Relaxed structures from a DFT study of an O vacancy near the interface of amorphous Al2O3 on amorphous In3GaZn2O8

They can include metastable forms and reference structures, such as a clean host or a free molecule. Learned potentials proposed many of the starting structures, and made any amorphous part.

A reaction's end (Al52Ga10H2In30O157Zn20, charge +2), relaxed in r2SCAN:
271
Lattice="11 0 0 0 11 0 0 0 26.1985" pbc="T T T"
O 0.378 10.155 0.224
In 8.34 3.503 0.335
O 7.576 9.479 0.288
In 2.581 3.869 0.57
O 5.631 7.173 0.619
Zn 6.853 0.201 0.808
Zn 3.565 0.426 0.783
O 9.243 5.217 0.985
Ga 5.795 5.291 1.016
In 3.569 7.56 1.122
In 9.452 9.197 1.112
O 6.036 3.226 1.157
O 1.405 7.822 1.178
In 0.101 6.148 1.309
O 3.92 5.282 1.411
Zn 0.128 2.536 1.554
O 9.268 2.298 1.744
O 3.316 9.791 1.825
O 3.378 2.088 1.964
Zn 1.375 9.759 1.976
O 1.072 4.142 2.154
O 9.492 7.533 2.424
O 5.883 0.137 2.524
O 0.917 0.889 2.552
O 8.939 10.583 2.64
Zn 8.487 5.761 2.683
In 5.421 2.166 2.787
O 6.541 5.659 2.788
O 4.062 7.393 3.178
Zn 4.268 5.296 3.371
Ga 10.429 0.217 3.512
Ga 2.4 1.576 3.484
Zn 9.021 2.793 3.561
O 0.683 6.673 3.635
O 0.269 9.522 3.677
In 4.321 9.6 3.674
O 7.294 1.995 3.937
O 9.548 4.604 4.009
Ga 10.231 7.799 4.136
In 7.379 10.731 4.143
O 4.827 3.565 4.221
In 0.804 4.645 4.178
Zn 2.45 7.21 4.296
O 6.184 9.03 4.357
O 3.471 0.454 4.533
In 6.481 6.976 4.588
O 10.173 1.564 4.716
O 1.855 2.842 4.699
O 2.836 5.382 4.819
O 8.584 7.245 5.044
O 2.996 8.783 5.299
Zn 1.171 9.457 5.407
In 6.56 2.991 5.581
H 5.269 0.545 5.671
O 6.989 5.093 5.697
O 8.783 10.255 5.735
O 6.203 0.597 5.935
In 3.578 3.86 5.969
In 9.073 5.028 6.046
O 10.873 8.074 5.96
O 0.278 4.721 6.284
O 5.188 6.914 6.278
Zn 0.926 2.674 6.374
Zn 3.001 0.379 6.524
In 9.422 1.037 6.626
O 8.335 2.966 6.772
H 5.235 3.123 6.766
In 8.896 8.418 6.918
O 1.205 10.614 6.923
O 2.815 2.252 7.112
Zn 0.468 6.503 7.085
In 3.92 8.205 7.179
Zn 5.863 5.463 7.312
O 10.874 2.003 7.712
O 9.456 6.367 7.666
O 4.201 10.287 7.665
O 1.844 7.694 7.901
In 6.332 10.8 7.963
O 4.106 4.71 8.107
O 7.171 8.82 8.08
Ga 0.942 9.383 8.237
O 8.306 0.615 8.384
O 5.768 1.767 8.735
In 7.628 2.768 8.824
O 10.173 9.1 8.777
In 3.692 2.713 8.938
O 6.796 4.835 8.899
Zn 8.608 5.586 9.243
O 4.408 8.018 9.312
In 0.11 2.988 9.483
O 9.222 3.792 9.804
Zn 2.305 7.369 9.829
O 1.782 9.622 9.868
In 3.888 10.063 9.891
O 1.913 3.712 9.996
In 6.576 8.254 10.045
In 4.926 5.161 10.099
O 3.285 1.073 10.207
O 6.005 10.345 10.181
In 9.155 10.981 10.187
Ga 10.195 7.969 10.332
O 8.506 7.178 10.386
O 10.761 1.202 10.508
O 0.545 6.777 10.555
Zn 1.447 0.373 10.739
Zn 5.912 1.43 10.77
O 4.739 3.2 10.781
O 7.852 1.546 10.906
O 3.254 6.197 11.077
O 6.039 6.505 11.204
O 9.828 9.441 11.484
In 1.551 5.056 11.72
Ga 3.458 2.272 11.939
In 9.048 2.83 11.999
O 3.687 9.514 12.02
Zn 7.888 6.338 12.12
O 10.863 3.812 12.251
In 4.484 7.47 12.31
O 2.082 1.062 12.444
O 7.85 4.48 12.528
O 6.244 8.672 12.57
O 5.039 1.303 12.683
O 2.917 3.801 12.822
Zn 5.361 10.367 12.838
O 9.944 1.338 13.327
Ga 9.88 8.916 13.271
O 8.635 7.536 13.458
Ga 0.761 1.353 13.646
O 0.587 8.318 13.635
In 2.373 9.468 13.642
O 0.928 5.577 13.845
Al 10.94 4.156 13.995
O 3.364 7.521 13.978
Ga 5.821 2.04 14.216
O 5.612 3.875 14.21
Al 7.451 4.198 14.225
O 7.646 2.369 14.343
Zn 3.758 4.439 14.37
In 7.106 8.543 14.535
O 6.267 10.505 14.623
O 1.164 10.866 14.641
O 0.882 2.849 14.7
O 9.405 4.491 14.808
Al 0.734 6.996 14.813
O 9.344 9.869 14.784
In 9.076 1.038 15.232
O 7.237 5.665 15.296
O 10.186 7.189 15.74
O 3.025 9.373 15.693
Al 8.956 5.898 15.832
Al 3.597 7.617 15.825
O 5.182 1.568 15.923
O 4.017 5.75 15.869
O 5.601 7.676 15.888
O 1.867 6.834 16.127
Al 6.072 0.055 16.281
O 2.961 3.511 16.253
Al 9.757 8.884 16.258
Al 1.771 10.482 16.303
Al 5.742 5.841 16.352
Al 1.171 2.621 16.469
O 8.059 8.452 16.58
O 10.334 2.049 16.668
Al 2.322 5.176 16.679
O 7.754 0.389 16.774
O 1.999 1.124 16.878
Al 4.489 2.872 16.961
O 0.602 4.284 17.042
O 0.235 9.659 16.956
O 5.706 4.168 17.195
Al 9.751 3.542 17.444
O 8.857 5.105 17.411
O 5.457 9.822 17.368
Al 6.525 8.262 17.457
O 8.003 2.853 17.84
O 3.805 7.737 17.822
O 6.601 6.4 17.928
Al 7.245 4.443 18.078
O 2.55 10.232 18.202
Al 4.056 9.384 18.339
Al 7.873 1.198 18.352
O 4.159 2.02 18.448
O 2.515 5.3 18.425
Al 2.492 1.115 18.713
Al 0.79 9.592 18.692
O 1.387 2.564 18.823
Al 2.692 6.951 18.945
Al 1.096 4.363 19.094
O 6.426 0.581 19.174
O 10.142 3.481 19.229
O 1.302 7.974 19.17
O 6.809 8.549 19.218
O 10.133 9.08 19.327
O 9.297 0.867 19.364
O 0.012 5.726 19.495
O 0.762 0.2 19.566
Al 10.852 1.844 19.56
Al 7.194 6.816 19.659
O 7.482 4.74 19.841
Al 10.642 7.426 19.938
Al 5.025 1.531 19.955
Al 9.403 5.034 20.022
O 8.898 6.803 20.037
O 4.511 9.358 20.13
Al 6.359 9.984 20.294
Al 9.455 10.353 20.29
O 3.32 0.859 20.402
O 3.432 6.785 20.531
O 5.919 6.4 20.845
O 5.874 2.838 20.938
O 1.861 4.307 20.875
O 7.944 10.219 21.091
O 0.419 1.91 21.291
Al 6.102 4.651 21.286
Al 4.816 7.771 21.281
O 5.531 0.359 21.409
Al 0.933 0.196 21.466
Al 3.765 10.457 21.505
Al 2.946 5.502 21.627
O 2.043 9.823 21.562
O 9.761 4.679 21.726
O 0.13 7.428 21.652
O 10.386 10.428 21.766
O 6.165 8.775 21.958
Al 1.395 3.094 22.069
O 4.364 4.586 22.203
Al 6.435 1.693 22.255
Al 1.69 8.16 22.401
Al 0.145 5.768 22.558
O 3.634 8.311 22.572
O 8.123 2.175 22.671
Al 7.559 9.524 22.666
O 7.153 4.802 22.799
O 1.927 6.334 22.79
Al 8.71 3.898 22.905
O 2.781 2.401 22.981
O 0.696 4.077 23.287
O 3.95 10.901 23.336
O 0.991 0.428 23.462
Al 4.14 3.403 23.504
O 8.997 8.888 23.502
Al 10.466 10.014 23.46
O 7.039 0.026 23.625
O 5.575 2.361 23.687
Al 2.628 0.877 23.892
O 0.751 8.813 23.887
O 10.114 5.944 23.989
O 5.036 6.459 24.072
Al 8.38 1.284 24.232
Al 6.572 5.748 24.209
Al 4.16 7.921 24.199
Al 5.386 10.796 24.372
O 9.289 3.47 24.549
Al 9.326 7.39 24.478
O 9.801 0.311 24.595
O 7.608 7.082 24.833
O 5.42 9.091 24.817
Al 10.986 4.101 24.878
O 4.026 3.419 25.29
Al 0.485 0.732 25.359
O 2.864 8.126 25.368
O 6.59 4.582 25.547
O 2.313 0.761 25.582
Al 5.702 2.622 25.596
Al 1.062 8.487 25.646
O 7.451 1.77 25.668
O 0.388 2.486 25.796
Al 6.599 8.199 25.805
O 5.179 0.768 25.86
O 1.062 5.095 25.898
O 10.29 7.838 25.893

A reaction's end (Al52Ga10H2In30O157Zn20, charge +2), relaxed in r2SCAN:
271
Lattice="11 0 0 0 11 0 0 0 26.1985" pbc="T T T"
O 0.344 10.153 0.192
In 8.309 3.541 0.294
O 7.516 9.483 0.314
In 2.535 3.89 0.585
O 5.605 7.146 0.626
Zn 3.538 0.434 0.791
Zn 6.788 0.19 0.892
Ga 5.734 5.27 1.01
O 9.144 5.262 1.028
In 3.523 7.57 1.104
In 9.404 9.206 1.131
O 5.949 3.242 1.18
O 1.358 7.821 1.162
In 0.027 6.165 1.305
Zn 0.053 2.503 1.495
O 3.88 5.271 1.459
O 9.194 2.311 1.681
O 3.286 9.78 1.773
Zn 1.343 9.781 1.947
O 3.35 2.075 2.024
O 1.006 4.092 2.124
O 0.757 0.875 2.488
O 9.411 7.555 2.466
O 5.786 0.144 2.612
O 8.861 10.6 2.643
Zn 8.417 5.767 2.742
In 5.377 2.212 2.851
O 6.424 5.642 2.866
O 4.022 7.449 3.146
Ga 2.237 1.517 3.42
Zn 4.374 5.378 3.413
Zn 9.019 2.788 3.501
Ga 10.353 0.152 3.579
O 0.644 6.642 3.577
O 0.254 9.492 3.639
In 4.263 9.588 3.666
O 7.274 2.041 3.84
O 9.518 4.59 4.013
In 0.768 4.623 4.135
Ga 10.234 7.81 4.145
Zn 2.4 7.193 4.248
In 7.361 10.749 4.214
O 2.91 0.146 4.443
O 6.124 9.079 4.475
O 4.885 3.393 4.575
O 10.131 1.57 4.729
O 1.814 2.818 4.652
O 2.866 5.352 4.679
In 6.51 7.022 4.672
O 8.603 7.185 5.089
H 4.566 0.985 5.192
O 3.017 8.66 5.338
Zn 1.245 9.502 5.339
H 5.187 0.838 5.599
In 6.69 2.901 5.63
O 9.032 10.11 5.587
O 6.996 5.022 5.709
O 10.963 8.025 5.932
In 3.398 3.894 5.995
O 6.961 0.78 6.127
In 9.11 5.025 6.062
Zn 0.833 2.425 6.218
O 0.344 4.696 6.253
O 5.234 6.88 6.327
Zn 3.041 0.319 6.5
In 9.226 0.975 6.594
O 8.404 3.071 6.872
In 8.998 8.402 6.937
O 1.282 10.546 6.938
O 2.83 2.189 7.068
Zn 0.535 6.469 7.054
In 3.96 8.193 7.182
Zn 5.944 5.423 7.317
O 10.826 1.878 7.627
O 4.293 10.279 7.637
O 9.517 6.343 7.682
O 4.236 4.52 7.913
O 1.902 7.627 7.928
In 6.404 10.814 7.938
O 7.246 8.821 8.072
Ga 0.993 9.32 8.223
O 8.376 0.591 8.495
O 5.802 1.814 8.635
O 10.24 9.032 8.776
In 3.714 2.65 8.899
In 7.688 2.752 8.879
O 6.831 4.835 8.949
In 0.157 2.932 9.33
Zn 8.672 5.574 9.257
O 4.473 8.008 9.312
O 9.307 3.787 9.809
Zn 2.338 7.351 9.847
O 1.933 3.703 9.904
O 1.833 9.589 9.861
In 3.933 10.043 9.867
In 6.627 8.259 10.029
In 5.008 5.108 10.126
O 3.319 1.046 10.203
O 6.037 10.373 10.162
In 9.202 0.003 10.277
Ga 10.244 7.951 10.343
O 8.55 7.17 10.396
O 10.82 1.23 10.509
O 0.595 6.766 10.607
Zn 1.476 0.335 10.728
Zn 5.934 1.411 10.741
O 4.762 3.157 10.75
O 7.864 1.585 10.932
O 3.315 6.139 11.036
O 6.079 6.505 11.206
O 9.883 9.433 11.497
In 1.577 5.014 11.682
Ga 3.483 2.229 11.934
In 9.117 2.865 11.973
O 3.714 9.5 12.003
Zn 7.918 6.34 12.125
O 10.91 3.829 12.28
In 4.516 7.463 12.288
O 2.103 1.025 12.44
O 7.875 4.479 12.516
O 6.28 8.68 12.544
O 5.06 1.293 12.678
O 2.941 3.77 12.788
Zn 5.378 10.361 12.83
O 9.953 1.33 13.304
Ga 9.908 8.907 13.285
O 8.657 7.534 13.465
Ga 0.772 1.339 13.634
O 0.61 8.301 13.637
In 2.393 9.461 13.627
O 1.002 5.557 13.885
Al 10.982 4.161 14.02
O 3.397 7.521 13.958
Ga 5.834 2.043 14.21
O 5.62 3.877 14.179
Al 7.466 4.194 14.211
O 7.655 2.374 14.363
Zn 3.757 4.429 14.351
In 7.119 8.542 14.526
O 6.275 10.497 14.615
O 1.166 10.847 14.627
O 0.895 2.822 14.702
O 9.43 4.496 14.802
Al 0.754 6.989 14.822
O 9.353 9.867 14.784
In 9.086 1.036 15.222
O 7.248 5.659 15.283
O 10.2 7.186 15.742
O 3.039 9.37 15.679
O 4.024 5.744 15.849
Al 8.965 5.896 15.825
Al 3.614 7.615 15.812
O 5.185 1.565 15.911
O 5.61 7.671 15.875
O 1.886 6.848 16.137
O 2.964 3.508 16.244
Al 6.075 0.052 16.271
Al 5.748 5.834 16.335
Al 9.761 8.88 16.26
Al 1.777 10.472 16.29
Al 1.176 2.613 16.476
O 8.063 8.445 16.576
O 10.335 2.043 16.666
Al 2.329 5.175 16.663
O 7.756 0.385 16.767
O 2.006 1.113 16.866
O 0.239 9.657 16.948
Al 4.49 2.865 16.952
O 0.602 4.284 17.026
O 5.708 4.162 17.178
Al 9.746 3.538 17.435
O 8.854 5.1 17.403
Al 6.525 8.257 17.449
O 5.459 9.819 17.358
O 7.999 2.848 17.837
O 3.817 7.734 17.816
O 6.599 6.394 17.916
Al 7.242 4.44 18.07
O 2.551 10.224 18.194
Al 7.867 1.193 18.345
Al 4.059 9.382 18.33
O 4.156 2.015 18.439
O 2.512 5.296 18.411
Al 2.488 1.107 18.704
Al 0.788 9.591 18.683
O 1.379 2.559 18.797
Al 2.687 6.95 18.925
Al 1.091 4.361 19.079
O 6.419 0.578 19.172
O 10.138 3.478 19.22
O 1.293 7.969 19.152
O 6.799 8.544 19.212
O 10.125 9.08 19.313
O 9.289 0.861 19.359
Al 10.846 1.838 19.545
O 0.004 5.721 19.489
O 0.762 0.199 19.554
Al 7.183 6.809 19.651
O 7.469 4.738 19.833
Al 5.016 1.529 19.949
Al 10.633 7.423 19.919
Al 9.393 5.029 20.015
O 8.889 6.8 20.02
O 4.502 9.36 20.124
Al 6.347 9.982 20.288
Al 9.438 10.344 20.284
O 3.313 0.859 20.395
O 3.419 6.784 20.515
O 5.904 6.399 20.836
O 5.854 2.842 20.935
O 1.853 4.299 20.857
O 7.929 10.214 21.092
O 0.408 1.909 21.278
Al 6.078 4.653 21.281
Al 4.798 7.77 21.269
O 5.518 0.361 21.41
Al 0.919 0.195 21.458
Al 3.754 10.459 21.505
Al 2.927 5.503 21.61
O 0.114 7.436 21.632
O 2.031 9.827 21.558
O 9.732 4.678 21.722
O 10.374 10.425 21.755
O 6.144 8.77 21.953
Al 1.378 3.098 22.058
O 4.339 4.586 22.199
Al 6.394 1.707 22.262
Al 1.668 8.163 22.392
Al 0.123 5.782 22.544
O 3.617 8.309 22.562
O 8.084 2.166 22.701
Al 7.532 9.519 22.663
O 7.124 4.799 22.796
O 1.908 6.338 22.77
Al 8.679 3.892 22.901
O 2.755 2.403 22.979
O 0.68 4.092 23.267
O 3.93 10.902 23.342
O 0.97 0.422 23.46
Al 4.103 3.415 23.513
O 8.969 8.893 23.498
Al 10.44 10.015 23.451
O 6.999 0 23.644
O 5.531 2.364 23.695
Al 2.606 0.881 23.894
O 0.716 8.805 23.877
O 10.112 5.984 23.975
O 5 6.442 24.077
Al 8.31 1.236 24.246
Al 6.541 5.742 24.207
Al 4.124 7.905 24.191
Al 5.351 10.778 24.396
O 9.266 3.544 24.549
Al 9.292 7.401 24.476
O 9.766 0.313 24.58
O 7.574 7.081 24.829
O 5.376 9.072 24.832
Al 10.973 4.114 24.857
Al 0.457 0.732 25.34
O 3.98 3.424 25.303
O 2.82 8.104 25.349
O 6.545 4.571 25.546
O 2.288 0.775 25.585
Al 5.662 2.617 25.609
Al 1.017 8.484 25.639
O 7.405 1.788 25.669
O 0.363 2.492 25.75
Al 6.563 8.187 25.817
O 5.155 0.76 25.883
O 1.012 5.113 25.903
O 10.232 7.846 25.907

A reaction's end (Al52Ga10H2In30O157Zn20, charge +2), relaxed in HSE06:
271
Lattice="11 0 0 0 11 0 0 0 26.1985" pbc="T T T"
O 0.354 10.12 0.228
O 7.574 9.479 0.289
In 8.324 3.507 0.351
In 2.605 3.888 0.592
O 5.615 7.205 0.613
Zn 6.85 0.201 0.792
Zn 3.569 0.42 0.776
O 9.221 5.207 1.01
Ga 5.801 5.328 1.007
In 3.559 7.574 1.113
O 1.391 7.78 1.15
In 9.434 9.167 1.104
O 6.046 3.234 1.152
In 0.076 6.126 1.262
O 3.933 5.293 1.406
Zn 0.139 2.504 1.555
O 9.275 2.31 1.74
O 3.306 9.786 1.832
O 3.383 2.077 1.968
Zn 1.367 9.731 1.97
O 1.079 4.127 2.142
O 9.515 7.522 2.412
O 5.895 0.15 2.516
O 0.918 0.872 2.564
O 8.949 10.551 2.65
Zn 8.487 5.76 2.711
In 5.436 2.164 2.77
O 6.527 5.696 2.793
O 4.041 7.404 3.156
Zn 4.306 5.301 3.367
Ga 10.432 0.191 3.52
Ga 2.405 1.557 3.485
Zn 9.032 2.765 3.566
O 0.691 6.654 3.64
O 0.282 9.505 3.681
In 4.308 9.584 3.676
O 7.293 1.988 3.942
O 9.55 4.585 4.018
Ga 10.251 7.786 4.123
In 7.38 10.727 4.139
O 4.845 3.539 4.21
In 0.815 4.636 4.16
Zn 2.461 7.183 4.295
O 6.177 9.036 4.332
O 3.46 0.427 4.536
In 6.5 6.997 4.614
O 10.168 1.533 4.721
O 1.855 2.83 4.691
O 2.863 5.352 4.805
O 8.591 7.255 5.025
O 3.002 8.757 5.302
Zn 1.182 9.438 5.418
In 6.569 2.991 5.571
H 5.283 0.526 5.677
O 7.003 5.088 5.691
O 8.775 10.263 5.745
O 6.21 0.595 5.943
In 3.584 3.818 5.932
In 9.079 5.008 6.04
O 10.871 8.063 5.952
O 0.286 4.718 6.257
O 5.206 6.92 6.284
Zn 0.931 2.699 6.385
Zn 3.01 0.368 6.539
In 9.417 1.035 6.637
O 8.326 2.955 6.774
H 5.246 3.142 6.766
In 8.916 8.417 6.901
O 1.226 10.589 6.934
O 2.829 2.255 7.11
Zn 0.462 6.496 7.081
In 3.924 8.2 7.173
Zn 5.855 5.435 7.303
O 9.449 6.344 7.643
O 10.865 2.012 7.704
O 4.228 10.273 7.662
O 1.853 7.679 7.895
O 7.187 8.821 8.033
In 6.35 10.802 7.964
O 4.115 4.691 8.126
Ga 0.954 9.364 8.245
O 8.317 0.612 8.411
O 5.786 1.758 8.751
In 7.626 2.769 8.822
O 10.191 9.062 8.765
In 3.685 2.712 8.944
O 6.797 4.829 8.902
Zn 8.615 5.57 9.237
O 4.421 8.014 9.283
In 0.095 2.945 9.501
O 9.22 3.768 9.803
Zn 2.279 7.368 9.834
In 6.565 8.214 9.948
O 1.815 9.601 9.861
In 3.913 10.047 9.886
O 1.886 3.697 9.996
In 4.918 5.163 10.098
In 9.14 -0.001 10.228
O 3.326 1.053 10.195
O 6.029 10.293 10.172
Ga 10.177 7.966 10.329
O 8.491 7.171 10.371
O 10.79 1.148 10.479
O 0.525 6.776 10.566
Zn 1.49 0.357 10.74
Zn 5.91 1.424 10.775
O 4.727 3.209 10.776
O 7.856 1.552 10.941
O 3.246 6.203 11.073
O 6.017 6.539 11.172
O 9.799 9.431 11.484
In 1.542 5.048 11.718
Ga 3.471 2.299 11.952
In 9.02 2.855 12.037
O 3.664 9.517 12.032
Zn 7.853 6.377 12.129
O 10.847 3.812 12.26
In 4.466 7.476 12.305
O 2.076 1.128 12.417
O 7.841 4.51 12.554
O 5.045 1.309 12.692
O 6.184 8.644 12.669
O 2.932 3.836 12.819
Zn 5.335 10.36 12.878
O 9.957 1.365 13.345
Ga 9.865 8.919 13.28
O 8.608 7.566 13.474
Ga 0.777 1.37 13.648
O 0.57 8.32 13.654
In 2.369 9.424 13.665
O 0.903 5.586 13.83
Al 10.936 4.158 14.002
O 3.365 7.506 13.985
Ga 5.834 2.028 14.233
O 5.614 3.862 14.233
Al 7.441 4.204 14.243
O 7.655 2.376 14.337
Zn 3.764 4.434 14.391
In 7.085 8.556 14.569
O 6.278 10.537 14.646
O 1.218 10.88 14.622
O 0.895 2.862 14.707
O 9.406 4.492 14.824
Al 0.72 6.988 14.819
O 9.363 9.892 14.791
In 9.08 1.052 15.236
O 7.237 5.659 15.322
O 10.174 7.194 15.747
O 3.021 9.357 15.703
Al 8.955 5.895 15.844
Al 3.591 7.605 15.836
O 5.195 1.579 15.944
O 4.021 5.752 15.892
O 5.601 7.674 15.913
O 1.861 6.816 16.122
Al 6.085 0.07 16.308
O 2.97 3.515 16.264
Al 9.757 8.895 16.254
Al 1.78 10.487 16.3
Al 5.743 5.846 16.376
Al 1.172 2.627 16.477
O 8.054 8.48 16.582
O 10.334 2.062 16.66
Al 2.326 5.174 16.696
O 7.765 0.414 16.782
O 1.997 1.128 16.88
O 0.241 9.664 16.947
Al 4.497 2.881 16.977
O 0.611 4.285 17.05
O 5.711 4.176 17.217
Al 9.758 3.548 17.449
O 8.868 5.111 17.426
O 5.461 9.825 17.376
Al 6.528 8.264 17.469
O 3.797 7.737 17.832
O 8.013 2.868 17.852
O 6.613 6.405 17.939
Al 7.254 4.456 18.088
O 2.554 10.24 18.198
Al 4.054 9.385 18.335
Al 7.881 1.215 18.359
O 2.512 5.304 18.438
O 4.161 2.028 18.458
Al 2.498 1.121 18.713
Al 0.793 9.597 18.683
O 1.391 2.566 18.824
Al 2.687 6.954 18.956
Al 1.09 4.365 19.096
O 6.429 0.597 19.168
O 10.158 3.487 19.227
O 1.302 7.983 19.169
O 6.8 8.546 19.227
O 10.136 9.085 19.314
O 9.307 0.876 19.36
O 0.013 5.735 19.486
O 0.765 0.199 19.561
Al 10.861 1.846 19.56
Al 7.195 6.816 19.672
O 7.482 4.755 19.848
Al 10.644 7.432 19.931
Al 5.031 1.542 19.963
Al 9.407 5.043 20.008
O 8.902 6.809 20.029
O 4.507 9.367 20.127
Al 6.355 9.994 20.289
Al 9.46 10.358 20.276
O 3.323 0.866 20.4
O 3.43 6.788 20.54
O 1.859 4.313 20.884
O 5.92 6.408 20.861
O 5.873 2.852 20.953
O 7.947 10.228 21.071
O 0.432 1.905 21.286
Al 6.106 4.659 21.305
Al 4.816 7.782 21.283
O 5.538 0.377 21.399
Al 0.936 0.192 21.457
Al 3.768 10.47 21.493
Al 2.939 5.509 21.64
O 0.134 7.434 21.641
O 2.05 9.827 21.564
O 9.774 4.67 21.697
O 10.387 10.429 21.752
O 6.156 8.806 21.951
Al 1.391 3.098 22.067
O 4.356 4.595 22.225
Al 6.453 1.704 22.267
Al 1.684 8.159 22.396
Al 0.12 5.77 22.551
O 3.625 8.305 22.572
O 8.127 2.233 22.675
Al 7.55 9.564 22.652
O 7.157 4.83 22.816
O 1.902 6.33 22.796
Al 8.738 3.968 22.932
O 2.765 2.409 23.001
O 0.666 4.066 23.285
O 3.955 10.916 23.314
Al 10.451 10.016 23.442
O 0.987 0.419 23.451
Al 4.135 3.4 23.512
O 8.976 8.912 23.488
O 7.041 0.074 23.597
O 5.568 2.363 23.694
Al 2.622 0.865 23.88
O 9.989 5.942 23.9
O 0.733 8.812 23.879
O 5.031 6.489 24.088
Al 8.423 1.364 24.231
Al 6.562 5.774 24.216
Al 4.156 7.95 24.199
Al 5.394 10.835 24.347
Al 9.295 7.406 24.446
O 9.802 0.316 24.579
O 9.305 3.416 24.565
O 7.587 7.112 24.832
O 5.416 9.129 24.805
Al 0.026 3.957 24.892
Al 0.492 0.671 25.347
O 4.022 3.417 25.3
O 2.857 8.139 25.367
O 2.315 0.684 25.563
Al 5.702 2.623 25.597
O 6.593 4.615 25.56
Al 1.046 8.475 25.634
O 7.451 1.788 25.663
O 0.41 2.407 25.801
Al 6.579 8.223 25.791
O 5.182 0.777 25.854
O 1.033 5.025 25.888
O 10.275 7.815 25.865
